Relaxed structures from a DFT study of K on Si's site in GeSi3 (P-4m2)

They can include metastable forms and reference structures, such as a clean host or a free molecule. Learned potentials proposed many of the starting structures, and made any amorphous part.

A periodic cell (Ge12KSi35, charge +2, atomic moments summing to 0.4 μB), relaxed in r2SCAN:
48
Lattice="-3.8855 -7.7711 -5.4926 3.8855 -7.7711 5.4926 -7.7711 3.8855 5.4926" pbc="T T T"
K -3.734 -5.859 -3.414
Si -6.511 -5.802 -2.33
Si -1.994 -11.649 -1.501
Si -5.867 -7.81 -1.366
Si -5.854 -3.808 -1.374
Si -1.938 -3.796 -1.356
Si -1.908 -7.845 -1.344
Ge -3.887 -7.74 -0.008
Ge -7.823 -3.903 0.01
Ge -3.89 -3.882 0.007
Si -3.899 -9.707 1.348
Si -0.029 -9.83 1.396
Si -7.754 -5.848 1.379
Si -3.87 -5.817 1.392
Si -0.014 -5.832 1.371
Si -7.681 -1.93 1.367
Si -3.842 -1.93 1.376
Si 0.018 -1.826 1.39
Si -5.833 -9.719 2.681
Si -1.975 -9.7 2.703
Si -9.696 -5.794 2.686
Si -5.812 -5.825 2.705
Si -1.934 -5.821 2.731
Si -5.761 -1.949 2.72
Si -1.922 -1.924 2.709
Si -8.865 -1.926 3.356
Si -5.808 -11.662 4.001
Si -5.795 -7.788 4.015
Si 1.87 -7.788 3.989
Si -1.936 -3.871 4.049
Si -5.824 0.007 4.043
Si -1.946 -7.77 4.056
Si -5.811 -3.898 4.052
Ge -7.788 -7.636 5.249
Ge 0 -3.854 5.44
Ge -3.892 -7.775 5.457
Ge -0.007 -7.799 5.452
Ge -7.728 -3.928 5.497
Ge -3.879 -3.895 5.452
Ge -7.748 0.036 5.483
Ge -3.933 -0.038 5.517
Si -3.925 -5.839 6.831
Si -0.091 -5.822 6.788
Si -3.912 -1.989 6.88
Si -5.846 -5.858 8.159
Si -1.996 -5.844 8.164
Si -5.855 -1.952 8.187
Ge -3.913 -4.032 10.722

A periodic cell (Ge12KSi35, charge +2, atomic moments summing to 0.4 μB), relaxed in r2SCAN:
48
Lattice="-3.8855 -7.7711 -5.4926 3.8855 -7.7711 5.4926 -7.7711 3.8855 5.4926" pbc="T T T"
K -3.823 -5.917 -3.204
Si -6.579 -5.795 -2.271
Si -1.957 -11.677 -1.485
Si -5.833 -3.808 -1.369
Si -1.911 -3.818 -1.353
Si -1.875 -7.853 -1.332
Si -5.875 -7.812 -1.339
Ge -3.86 -11.643 -0.052
Ge -3.869 -7.75 -0.004
Ge -7.819 -3.947 -0.003
Ge -3.868 -3.907 0.015
Si -3.879 -9.723 1.344
Si -7.651 -1.958 1.345
Si 0.002 -9.886 1.389
Si -7.747 -5.87 1.398
Si 0.004 -5.85 1.376
Si -3.86 -5.838 1.409
Si -3.827 -1.949 1.382
Si 0.037 -1.808 1.388
Si -5.808 -9.737 2.675
Si -1.947 -9.711 2.692
Si -9.685 -5.812 2.709
Si -5.805 -5.847 2.72
Si -1.914 -5.826 2.733
Si -5.747 -1.973 2.725
Si -1.905 -1.917 2.711
Si -8.871 -1.942 3.297
Si -5.811 -11.681 3.997
Si -5.789 -7.814 4.021
Si 1.9 -7.8 4.006
Si -1.911 -3.874 4.05
Si -1.918 -7.778 4.05
Si -5.797 -3.919 4.061
Si -5.817 -0.016 4.053
Ge -7.763 -7.822 5.314
Ge -3.869 -7.8 5.44
Ge 0.013 -7.816 5.46
Ge -7.704 -3.964 5.517
Ge -3.857 -3.92 5.451
Ge -3.937 -0.064 5.543
Ge -7.73 0.033 5.499
Si -3.913 -5.87 6.827
Si -0.095 -5.834 6.798
Si -3.899 -2.022 6.89
Si -5.824 -5.875 8.173
Si -2 -5.869 8.172
Si -5.845 -1.97 8.192
Ge -3.889 -3.898 10.773

A periodic cell (Ge12KSi35, charge +2, atomic moments summing to 0.4 μB), relaxed in r2SCAN:
48
Lattice="-3.8855 -7.7711 -5.4926 3.8855 -7.7711 5.4926 -7.7711 3.8855 5.4926" pbc="T T T"
Si -6.065 -5.829 -2.623
Si -2.032 -11.656 -1.524
Si -1.922 -7.864 -1.356
Si -5.821 -7.797 -1.41
Si -5.844 -3.869 -1.391
Si -1.943 -3.822 -1.357
Ge -3.883 -7.763 -0.009
Ge -7.783 -3.898 0.022
Ge -3.892 -3.891 0.001
K 0.669 -13.659 1.402
Si -0.029 -9.815 1.438
Si -3.89 -9.715 1.365
Si -7.729 -5.855 1.372
Si -0.016 -5.852 1.361
Si -3.85 -5.832 1.379
Si -3.818 -1.951 1.376
Si -7.638 -1.945 1.408
Si 0.018 -1.883 1.422
Si -5.835 -9.728 2.696
Si -1.979 -9.725 2.738
Si -9.678 -5.804 2.665
Si -5.787 -5.826 2.701
Si -1.927 -5.843 2.734
Si -5.718 -1.957 2.741
Si -1.919 -1.949 2.733
Si -8.867 -1.95 3.394
Si -5.781 -11.675 4.017
Si -5.78 -7.786 4.027
Si 1.833 -7.803 3.957
Si -1.952 -7.789 4.067
Si -5.798 -3.911 4.064
Si -1.933 -3.895 4.056
Si -5.793 -0.003 4.055
Ge -7.821 -7.391 5.139
Ge -3.883 -7.786 5.492
Ge -0.013 -7.806 5.464
Ge -7.734 -3.942 5.483
Ge -3.866 -3.906 5.463
Ge -0.01 -3.875 5.463
Ge -7.739 0.012 5.472
Ge -3.877 -0.021 5.482
Si -0.013 -5.841 6.816
Si -3.881 -5.839 6.851
Si -3.886 -1.971 6.856
Si -5.823 -5.882 8.156
Si -1.936 -5.857 8.18
Si -5.834 -1.961 8.162
Ge -3.94 -4.326 10.595

A periodic cell (Ge12KSi35, atomic moments summing to 0.4 μB), relaxed in r2SCAN:
48
Lattice="-3.8855 -7.7711 -5.4926 3.8855 -7.7711 5.4926 -7.7711 3.8855 5.4926" pbc="T T T"
K -2.992 -6.031 -4.062
Si -5.779 -5.839 -2.799
Si -2.028 -11.64 -1.477
Si -5.841 -7.727 -1.429
Si -5.865 -3.956 -1.419
Si -1.948 -3.826 -1.352
Si -1.891 -7.848 -1.304
Ge -7.742 -7.803 0.017
Ge -3.903 -7.776 -0.005
Ge -7.762 -3.9 0.032
Ge -3.913 -3.895 0.001
Ge 0.036 -7.878 0.085
Si -0.033 -9.844 1.443
Si -3.887 -9.723 1.393
Si -7.744 -5.853 1.403
Si -0.016 -5.876 1.39
Si -3.857 -5.834 1.386
Si -3.808 -1.969 1.407
Si -7.603 -1.947 1.428
Si 0.018 -1.902 1.434
Si -5.832 -9.723 2.735
Si -9.691 -5.799 2.72
Si -5.788 -5.827 2.726
Si 1.919 -5.835 2.72
Si -1.974 -9.763 2.777
Si -1.938 -5.845 2.76
Si -5.713 -1.949 2.779
Si -1.912 -1.933 2.773
Si -8.747 -1.933 3.471
Si -5.795 -11.689 4.045
Si 1.817 -7.816 3.985
Si -5.814 -7.768 4.052
Si -1.945 -7.802 4.088
Si -5.823 -3.911 4.101
Si -1.933 -3.894 4.091
Si -5.794 0.009 4.097
Ge -7.834 -7.596 5.263
Ge -3.889 -7.79 5.502
Ge -0.019 -7.798 5.516
Ge -3.879 -3.901 5.495
Ge -0.012 -3.909 5.513
Ge -7.756 -0.015 5.5
Si 0.046 -5.852 6.911
Si -3.882 -5.845 6.883
Si -3.9 -1.969 6.902
Si -5.842 -5.885 8.181
Si -1.92 -5.858 8.197
Ge -3.967 -4.295 10.645

A periodic cell (Ge12KSi35, atomic moments summing to 0.4 μB), relaxed in r2SCAN:
48
Lattice="-3.8855 -7.7711 -5.4926 3.8855 -7.7711 5.4926 -7.7711 3.8855 5.4926" pbc="T T T"
K -3.053 -6.136 -3.994
Si -5.85 -5.754 -2.81
Si -2.054 -11.589 -1.484
Si -5.869 -7.664 -1.457
Si -5.916 -3.882 -1.426
Si -1.991 -3.775 -1.367
Si -1.909 -7.796 -1.308
Ge -0.116 -11.542 -0.164
Ge -7.777 -7.746 -0.015
Ge -3.932 -7.714 -0.025
Ge -0.02 -3.871 -0.02
Ge -7.81 -3.844 0.025
Ge -3.956 -3.839 -0.015
Ge 0.007 -7.852 0.082
Si -0.08 -9.816 1.432
Si -3.929 -9.669 1.367
Si -7.78 -5.804 1.385
Si -3.902 -5.778 1.375
Si -0.054 -5.839 1.373
Si -7.65 -1.888 1.415
Si -3.85 -1.911 1.383
Si -0.018 -1.86 1.406
Si -5.872 -9.667 2.71
Si 1.882 -9.72 2.671
Si -5.835 -5.79 2.72
Si -1.976 -5.786 2.74
Si 1.884 -5.774 2.695
Si -9.724 -5.748 2.705
Si -1.95 -1.873 2.743
Si -2.021 -9.694 2.761
Si -5.752 -1.909 2.757
Si -8.77 -1.868 3.47
Si -5.826 -11.642 4.012
Si 1.779 -7.759 3.955
Si -5.874 -7.734 4.058
Si -1.986 -7.736 4.074
Si -5.865 -3.87 4.086
Si -1.978 -3.833 4.066
Si -5.83 0.052 4.067
Ge -3.932 -7.74 5.483
Ge -0.05 -7.742 5.488
Ge -3.92 -3.854 5.476
Ge -0.056 -3.852 5.482
Si -3.927 -5.799 6.866
Si -0.005 -5.796 6.878
Si -3.936 -1.914 6.873
Si -1.962 -5.812 8.172
Ge -4.006 -4.273 10.595

A periodic cell (Ge12KSi35, charge -1), relaxed in r2SCAN:
48
Lattice="-3.8855 -7.7711 -5.4926 3.8855 -7.7711 5.4926 -7.7711 3.8855 5.4926" pbc="T T T"
Si -2.011 -5.866 -2.761
Si -6.789 -5.902 -2.022
Si -1.945 -11.701 -1.498
Si -5.779 -7.886 -1.363
Si -1.853 -7.778 -1.424
Si -1.871 -3.971 -1.412
Si -5.858 -3.876 -1.282
Ge -3.826 -11.706 -0.002
Ge -7.73 -7.839 0.044
Ge -3.797 -7.809 -0.009
Ge -3.815 -3.905 -0.01
Ge -7.779 -3.825 0.112
Si -3.843 -9.758 1.384
Si 0.055 -9.707 1.402
Si -7.713 -5.85 1.398
Si -3.813 -5.852 1.371
Si 0.042 -5.822 1.416
Si -3.847 -1.989 1.418
Si 0.066 -1.875 1.351
K -0.849 -12.95 1.485
Si -7.792 -1.921 1.536
Si -5.777 -9.819 2.736
Si -1.913 -9.782 2.741
Si -5.742 -5.859 2.718
Si -9.672 -5.824 2.724
Si -1.867 -1.99 2.715
Si -1.897 -5.889 2.76
Si -5.785 -1.983 2.772
Si -5.657 -7.841 4.006
Si -5.768 -11.739 4.1
Si 2.022 -7.882 4.078
Si -1.886 -7.842 4.095
Si -5.758 -3.927 4.091
Si -1.879 -3.932 4.071
Si -5.789 -0.064 4.115
Ge -7.671 -7.177 4.958
Ge -7.692 -11.56 5.473
Ge 0.083 -7.853 5.475
Ge -3.816 -7.816 5.546
Ge -7.709 -3.871 5.493
Ge -3.821 -3.918 5.5
Ge -7.738 0.019 5.526
Si -3.871 -5.859 6.89
Si -0.07 -5.915 6.862
Si -3.865 -2.017 6.941
Si -5.789 -5.917 8.225
Si -1.93 -5.905 8.247
Si -5.803 -2.053 8.256

A periodic cell (Ge12KSi35, charge -1, atomic moments summing to 0.9 μB), relaxed in r2SCAN:
48
Lattice="-3.8855 -7.7711 -5.4926 3.8855 -7.7711 5.4926 -7.7711 3.8855 5.4926" pbc="T T T"
Si -6.602 -5.905 -2.124
Si -1.949 -11.685 -1.495
Si -1.861 -7.799 -1.413
Si -1.887 -3.964 -1.438
Si -5.791 -7.905 -1.327
Si -5.824 -3.874 -1.299
Ge -3.833 -11.705 0.001
Ge -3.799 -7.812 0.007
Ge -11.577 -3.86 0.01
Ge -3.801 -3.914 -0.008
Ge -7.765 -3.898 0.073
K -0.718 -12.871 1.334
Si -3.84 -9.764 1.401
Si 0.041 -9.683 1.425
Si -7.711 -5.885 1.411
Si -3.824 -5.849 1.38
Si 0.031 -5.798 1.421
Si -3.825 -1.995 1.426
Si 0.061 -1.899 1.363
Si -7.756 -1.974 1.504
Si -5.781 -9.82 2.746
Si -5.752 -5.888 2.742
Si -9.676 -5.839 2.724
Si -9.717 -2.015 2.726
Si -1.863 -1.995 2.731
Si -1.907 -9.761 2.769
Si -1.904 -5.878 2.763
Si 1.951 -5.916 2.785
Si -5.771 -2.002 2.768
Si -5.696 -7.863 4.034
Si -5.786 -11.741 4.094
Si -1.902 -7.821 4.117
Si 2.012 -7.848 4.111
Si -5.794 -3.942 4.098
Si -1.901 -3.937 4.092
Si -5.796 -0.065 4.107
Ge -7.686 -6.913 4.821
Ge -3.842 -7.846 5.543
Ge 0.067 -7.847 5.503
Ge -3.851 -3.936 5.508
Ge -7.731 -3.849 5.527
Ge -7.75 0.015 5.506
Ge -3.866 -0.101 5.557
Si -3.901 -5.881 6.891
Si -0.07 -5.899 6.888
Si -3.881 -2.039 6.953
Si -5.812 -5.896 8.246
Si -1.969 -5.899 8.242

A periodic cell (Ge12KSi35, charge -2, atomic moments summing to 0.5 μB), relaxed in r2SCAN:
48
Lattice="-3.8855 -7.7711 -5.4926 3.8855 -7.7711 5.4926 -7.7711 3.8855 5.4926" pbc="T T T"
Si -5.767 -5.862 -2.705
Si -1.99 -5.841 -2.716
Si -2.03 -11.674 -1.449
Si -1.882 -7.741 -1.361
Si -1.88 -3.944 -1.359
Si -5.829 -7.76 -1.347
Si -5.839 -3.96 -1.342
Ge -3.847 -7.782 0.027
Ge -3.839 -3.881 0.018
Ge -3.873 -11.718 0.085
Ge -7.752 -7.799 0.067
Ge 0.005 -7.808 0.111
Ge -7.736 -3.886 0.107
Ge 0.009 -3.886 0.115
K -0.014 -13.568 0.338
Si -3.845 -9.731 1.426
Si -3.824 -5.819 1.41
Si -0.021 -9.812 1.484
Si -7.739 -5.856 1.457
Si 0.002 -5.85 1.476
Si -3.839 -1.978 1.465
Si 0.045 -1.912 1.52
Si -7.774 -1.968 1.556
Si -1.949 -9.775 2.837
Si 1.924 -9.811 2.756
Si -5.793 -9.741 2.763
Si -1.925 -5.86 2.825
Si 1.946 -5.878 2.797
Si -9.658 -5.805 2.813
Si -5.757 -5.82 2.752
Si -5.789 -1.962 2.819
Si -1.913 -1.946 2.825
Si 1.858 -7.867 4.037
Si -5.713 -11.704 4.062
Si -5.73 -7.772 4.053
Si -1.931 -7.816 4.162
Si -5.83 -3.91 4.151
Si -1.923 -3.909 4.151
Si -5.824 -0.021 4.163
Ge -7.78 -6.842 4.823
Ge -7.759 3.025 4.938
Ge -3.878 -3.918 5.545
Ge -3.871 -7.836 5.58
Ge 0.028 -7.805 5.568
Si -3.899 -5.866 6.932
Si -3.882 -1.974 6.948
Si 0.043 -5.889 6.997
Si -1.936 -5.887 8.254

A periodic cell (Ge12KSi35, charge -3), relaxed in r2SCAN:
48
Lattice="-3.8855 -7.7711 -5.4926 3.8855 -7.7711 5.4926 -7.7711 3.8855 5.4926" pbc="T T T"
Si -2.008 -5.877 -2.733
Si -6.802 -5.888 -2.041
Si -1.93 -11.708 -1.522
Si -5.777 -7.866 -1.378
Si -1.846 -7.808 -1.416
Si -1.849 -3.98 -1.401
Si -5.843 -3.872 -1.289
Ge -3.799 -7.819 -0.007
Ge -3.804 -3.906 -0.005
Ge -7.767 -3.869 0.106
Si 0.063 -1.842 1.319
K -0.77 -12.796 1.387
Si -3.846 -9.782 1.384
Si 0.038 -9.69 1.435
Si -7.705 -5.891 1.4
Si -3.826 -5.854 1.382
Si 0.049 -5.79 1.434
Si -3.846 -1.986 1.428
Si -7.793 -1.959 1.556
Si -9.682 -5.849 2.703
Si -1.863 -1.975 2.709
Si -5.768 -9.863 2.754
Si -1.921 -9.772 2.767
Si 1.966 -5.955 2.79
Si -5.761 -5.917 2.757
Si -1.899 -5.88 2.76
Si -5.784 -2.012 2.79
Si -5.702 -7.909 4.045
Si -5.784 -11.782 4.103
Si 2.042 -7.9 4.103
Si -1.909 -7.839 4.103
Si -5.787 -3.959 4.101
Si -1.9 -3.924 4.066
Si -5.759 -0.078 4.114
Ge -7.682 -6.814 4.748
Ge 0.062 -3.942 5.447
Ge -7.702 -11.489 5.531
Ge -3.841 -7.864 5.543
Ge 0.077 -7.854 5.467
Ge -3.84 -3.951 5.508
Ge -7.722 -3.85 5.541
Ge -7.707 0.042 5.535
Ge -3.822 -0.114 5.551
Si -0.045 -5.904 6.829
Si -3.882 -5.902 6.901
Si -3.867 -2.06 6.956
Si -5.812 -5.923 8.248
Si -1.91 -5.921 8.231

A periodic cell (Ge12KSi35, charge -2, atomic moments summing to 0.5 μB), relaxed in r2SCAN:
48
Lattice="-3.8855 -7.7711 -5.4926 3.8855 -7.7711 5.4926 -7.7711 3.8855 5.4926" pbc="T T T"
Si -2.004 -5.871 -2.739
Si -6.792 -5.887 -2.033
Si -1.95 -11.708 -1.514
Si -5.783 -7.874 -1.369
Si -1.852 -7.795 -1.418
Si -1.852 -3.975 -1.401
Si -5.847 -3.868 -1.288
Ge -3.803 -7.815 -0.007
Ge -3.806 -3.904 -0.01
Ge -7.773 -3.856 0.105
Si 0.066 -1.848 1.329
K -0.8 -12.855 1.433
Si -3.846 -9.766 1.388
Si 0.049 -9.689 1.415
Si -7.71 -5.878 1.4
Si -3.82 -5.85 1.374
Si 0.046 -5.803 1.423
Si -3.843 -1.989 1.423
Si -7.792 -1.948 1.544
Si -5.749 -5.894 2.737
Si -9.681 -5.84 2.715
Si -1.861 -1.979 2.71
Si -5.775 -9.846 2.75
Si -1.914 -9.771 2.754
Si 1.964 -5.953 2.777
Si -1.899 -5.88 2.759
Si -5.784 -2.003 2.778
Si -5.678 -7.879 4.028
Si -5.782 -11.766 4.104
Si 2.03 -7.899 4.087
Si -1.896 -7.835 4.098
Si -5.772 -3.947 4.097
Si -1.89 -3.924 4.069
Si -5.774 -0.078 4.113
Ge -7.688 -6.982 4.838
Ge -7.705 -11.51 5.502
Ge 0.081 -7.855 5.472
Ge -3.827 -7.846 5.546
Ge -7.717 -3.857 5.518
Ge -3.83 -3.942 5.508
Ge 0.056 -3.936 5.475
Ge -3.837 -0.099 5.547
Ge -7.716 0.036 5.537
Si -0.053 -5.908 6.845
Si -3.873 -5.888 6.897
Si -3.867 -2.043 6.949
Si -5.8 -5.928 8.234
Si -1.914 -5.917 8.241

A periodic cell (Ge24KSi71, charge +1, atomic moments summing to 0.9 μB), relaxed in r2SCAN:
96
Lattice="7.7711 0 -10.9852 3.8855 11.6566 -5.4926 7.7711 3.8855 10.9852" pbc="T T T"
Si 9.698 7.769 -12.377
Si 9.67 11.597 -12.334
Si 13.667 11.596 -12.309
Ge 11.645 7.768 -10.988
Ge 11.659 11.675 -10.977
Si 7.752 5.733 -9.599
Si 11.631 5.827 -9.582
Si 7.75 9.659 -9.557
Si 11.653 9.713 -9.588
Si 15.537 13.6 -9.554
K 7.816 2.006 -8.573
Si 9.692 5.814 -8.253
Si 9.71 9.707 -8.245
Si 13.586 9.71 -8.228
Si 13.593 13.594 -8.222
Si 5.811 7.766 -6.887
Si 9.699 7.763 -6.906
Si 13.568 7.77 -6.888
Si 9.706 11.648 -6.895
Si 5.806 11.651 -6.91
Si 13.587 11.651 -6.885
Si 5.743 3.945 -6.812
Si 9.761 3.949 -6.81
Ge 7.752 3.866 -5.476
Ge 3.879 7.839 -5.462
Ge 7.761 7.768 -5.502
Ge 11.63 7.772 -5.491
Ge 7.754 11.629 -5.515
Ge 11.647 11.659 -5.49
Ge 15.529 11.652 -5.485
Ge 11.696 3.919 -5.418
Si 3.879 1.949 -4.072
Si 7.762 1.943 -4.061
Si 7.761 5.836 -4.093
Si 7.768 9.712 -4.092
Si 11.629 9.721 -4.093
Si 15.517 9.713 -4.08
Si 3.888 9.837 -4.1
Si 11.707 13.6 -4.082
Si 15.542 13.598 -4.084
Si 3.863 5.899 -4.04
Si 11.656 5.871 -4.049
Si 5.827 9.722 -2.759
Si 13.568 9.715 -2.753
Si 9.772 13.593 -2.756
Si 17.482 13.593 -2.762
Si 5.814 1.936 -2.733
Si 5.827 5.835 -2.736
Si 9.699 5.822 -2.739
Si 13.591 5.839 -2.742
Si 9.698 9.712 -2.743
Si 17.454 9.722 -2.736
Si 13.625 13.589 -2.729
Si 1.939 3.869 -1.426
Si 5.826 3.89 -1.4
Si 9.697 3.887 -1.394
Si 13.598 3.905 -1.404
Si 5.817 7.785 -1.4
Si 9.681 7.773 -1.401
Si 13.577 7.776 -1.413
Si 13.589 11.643 -1.391
Si 9.708 11.656 -1.399
Ge 15.526 7.696 -0.093
Ge 3.872 3.902 -0.019
Ge 7.762 3.883 0.012
Ge 11.65 3.864 -0.01
Ge 15.535 4.043 -0.045
Ge 7.75 7.777 0.013
Ge 11.63 7.796 -0.014
Ge 15.525 11.617 0.011
Ge 11.645 11.659 0.004
Ge 15.485 15.524 0.049
Ge 7.822 11.613 0.085
Si 3.999 1.94 1.331
Si 11.506 5.831 1.344
Si 7.696 5.834 1.402
Si 11.631 9.72 1.409
Si 11.638 13.603 1.411
Si 7.786 9.677 1.472
Si 13.577 9.708 2.731
Si 5.782 5.825 2.758
Si 9.618 5.829 2.754
Si 9.724 9.707 2.793
Si 9.705 13.603 2.765
Si 13.577 13.588 2.751
Si 12.828 5.824 3.215
Si 2.781 1.944 3.273
Si 5.818 3.881 4.091
Si 9.69 3.884 4.093
Si 9.688 7.766 4.117
Si 9.71 11.671 4.118
Ge 7.754 3.884 5.499
Ge 7.737 7.773 5.499
Ge 11.579 7.816 5.581
Si 7.759 5.832 6.897
Si 9.706 5.813 8.227

A periodic cell (Ge24KSi71, charge +2, atomic moments summing to 0.4 μB), relaxed in r2SCAN:
96
Lattice="7.7711 0 -10.9852 3.8855 11.6566 -5.4926 7.7711 3.8855 10.9852" pbc="T T T"
Si 9.724 7.76 -12.379
Si 9.71 11.586 -12.355
Si 13.638 11.592 -12.353
Ge 11.67 7.767 -10.995
Ge 11.672 11.666 -10.976
Si 7.772 5.839 -9.565
Si 11.661 5.832 -9.588
Si 7.771 9.692 -9.561
Si 11.669 9.707 -9.589
Si 15.546 13.593 -9.571
K 7.774 2.196 -8.94
Si 9.733 5.82 -8.252
Si 9.727 9.705 -8.251
Si 13.603 9.706 -8.239
Si 13.609 13.584 -8.231
Si 10.42 1.923 -7.814
Si 5.831 7.765 -6.89
Si 9.719 7.766 -6.907
Si 13.591 7.768 -6.897
Si 5.847 11.643 -6.912
Si 9.725 11.647 -6.905
Si 13.607 11.644 -6.895
Si 5.772 3.925 -6.824
Si 9.774 3.931 -6.83
Ge 7.775 3.851 -5.486
Ge 3.888 7.786 -5.487
Ge 7.782 7.757 -5.509
Ge 11.653 7.773 -5.502
Ge 7.786 11.617 -5.511
Ge 15.544 11.643 -5.49
Ge 11.665 11.661 -5.507
Ge 11.72 3.905 -5.432
Si 3.894 1.939 -4.084
Si 7.78 1.934 -4.069
Si 7.78 5.823 -4.105
Si 3.886 5.863 -4.06
Si 11.67 5.864 -4.067
Si 3.901 9.742 -4.088
Si 7.795 9.697 -4.099
Si 11.642 9.724 -4.112
Si 15.536 9.703 -4.085
Si 11.713 13.599 -4.102
Si 15.55 13.584 -4.09
Si 5.845 5.819 -2.752
Si 9.718 5.812 -2.753
Si 13.611 5.82 -2.752
Si 5.854 9.694 -2.773
Si 9.721 9.702 -2.752
Si 13.577 9.729 -2.773
Si 17.488 13.573 -2.765
Si 5.83 1.931 -2.746
Si 17.479 9.723 -2.749
Si 9.796 13.592 -2.744
Si 13.627 13.588 -2.741
Si 2.01 3.859 -1.448
Si 5.851 3.881 -1.414
Si 9.711 3.876 -1.406
Si 13.584 3.883 -1.416
Si 5.837 7.767 -1.412
Si 9.699 7.763 -1.416
Si 13.544 7.769 -1.444
Si 9.73 11.646 -1.41
Si 13.598 11.648 -1.399
Ge 15.55 8.07 -0.278
Ge 3.916 3.902 -0.011
Ge 7.778 3.885 0
Ge 11.651 3.853 -0.011
Ge 7.769 7.77 -0.004
Ge 11.633 7.786 -0.007
Ge 7.828 11.631 0.042
Ge 11.662 11.654 0.003
Ge 15.545 11.671 -0.013
Ge 15.511 15.53 0.019
Si 4.016 1.931 1.335
Si 11.532 5.818 1.346
Si 7.72 5.833 1.392
Si 7.785 9.685 1.434
Si 11.644 9.717 1.402
Si 11.654 13.599 1.407
Si 9.636 5.826 2.748
Si 13.579 9.705 2.739
Si 9.713 13.586 2.747
Si 13.598 13.582 2.742
Si 5.809 5.824 2.752
Si 9.725 9.709 2.767
Si 12.896 5.803 3.187
Si 5.841 3.884 4.087
Si 9.705 3.88 4.082
Si 9.699 7.767 4.099
Si 9.716 11.659 4.104
Ge 11.658 15.477 5.388
Ge 7.774 3.879 5.495
Ge 7.756 7.769 5.49
Ge 11.593 7.796 5.559
Si 7.773 5.829 6.887
Si 9.717 5.799 8.217

A periodic cell (Ge24KSi71, charge -1), relaxed in r2SCAN:
96
Lattice="7.7711 0 -10.9852 3.8855 11.6566 -5.4926 7.7711 3.8855 10.9852" pbc="T T T"
Si 9.76 9.693 -13.774
Si 9.718 5.852 -13.722
Si 9.715 7.787 -12.381
Si 9.746 11.567 -12.354
Si 13.634 11.691 -12.427
Ge 7.769 7.849 -10.984
Ge 11.663 7.772 -10.982
Ge 7.772 11.649 -10.978
Ge 11.707 11.659 -10.99
Ge 7.809 0.185 -10.868
Si 11.629 5.824 -9.586
Si 7.783 5.911 -9.555
Si 11.661 9.717 -9.581
Si 15.534 13.593 -9.589
K 6.95 2.694 -9.481
Si 7.747 9.732 -9.527
Si 9.688 1.923 -8.307
Si 9.719 5.8 -8.212
Si 5.819 9.705 -8.209
Si 9.718 9.708 -8.23
Si 13.6 9.708 -8.23
Si 9.748 3.81 -6.92
Si 5.833 7.76 -6.887
Si 9.713 7.759 -6.889
Si 13.586 7.769 -6.885
Si 9.701 11.658 -6.899
Si 13.604 11.655 -6.892
Si 5.764 3.931 -6.782
Si 5.777 11.618 -6.85
Ge 7.799 3.868 -5.501
Ge 11.649 3.902 -5.469
Ge 3.896 7.797 -5.49
Ge 7.775 7.766 -5.481
Ge 11.649 7.771 -5.476
Ge 7.761 11.659 -5.497
Ge 11.647 11.68 -5.513
Ge 15.551 11.659 -5.488
Ge 3.825 3.948 -5.397
Si 3.913 9.776 -4.163
Si 3.881 1.946 -4.085
Si 7.767 1.937 -4.084
Si 7.782 5.814 -4.089
Si 11.678 5.835 -4.06
Si 3.883 5.905 -4.054
Si 7.762 9.718 -4.088
Si 11.621 9.743 -4.118
Si 15.54 9.714 -4.085
Si 11.671 13.602 -4.083
Si 15.555 13.601 -4.078
Si 5.812 9.728 -2.758
Si 13.564 9.75 -2.788
Si 1.946 1.875 -2.743
Si 5.823 1.943 -2.745
Si 9.714 1.943 -2.742
Si 5.841 5.839 -2.735
Si 9.726 5.829 -2.734
Si 13.617 5.793 -2.724
Si 9.703 9.718 -2.743
Si 9.731 13.595 -2.748
Si 13.607 13.602 -2.744
Si 2.069 3.856 -1.474
Si 13.566 7.799 -1.473
Si 5.843 3.887 -1.401
Si 9.735 3.885 -1.391
Si 13.694 3.858 -1.363
Si 5.834 7.791 -1.408
Si 9.706 7.774 -1.395
Si 9.709 11.657 -1.393
Si 13.593 11.663 -1.398
Ge 15.618 8.443 -0.502
Ge 3.924 3.858 0.032
Ge 7.783 3.886 0.004
Ge 11.701 3.872 -0.011
Ge 7.76 7.777 0.017
Ge 11.658 7.774 0.011
Ge 7.759 11.645 0.004
Ge 11.652 11.663 0.007
Si 3.889 1.917 1.444
Si 7.696 5.829 1.408
Si 11.528 5.805 1.405
Si 7.778 9.716 1.42
Si 11.64 9.718 1.41
Si 11.65 13.595 1.426
Si 9.691 13.612 2.746
Si 5.777 5.825 2.758
Si 9.623 5.83 2.755
Si 9.707 9.718 2.771
Si 13.579 9.702 2.752
Si 12.71 5.78 3.41
Si 5.816 3.878 4.099
Si 9.705 3.885 4.094
Si 9.711 7.774 4.105
Si 9.723 11.673 4.093
Ge 7.763 3.875 5.501
Ge 7.764 7.77 5.496
Si 7.775 5.825 6.901
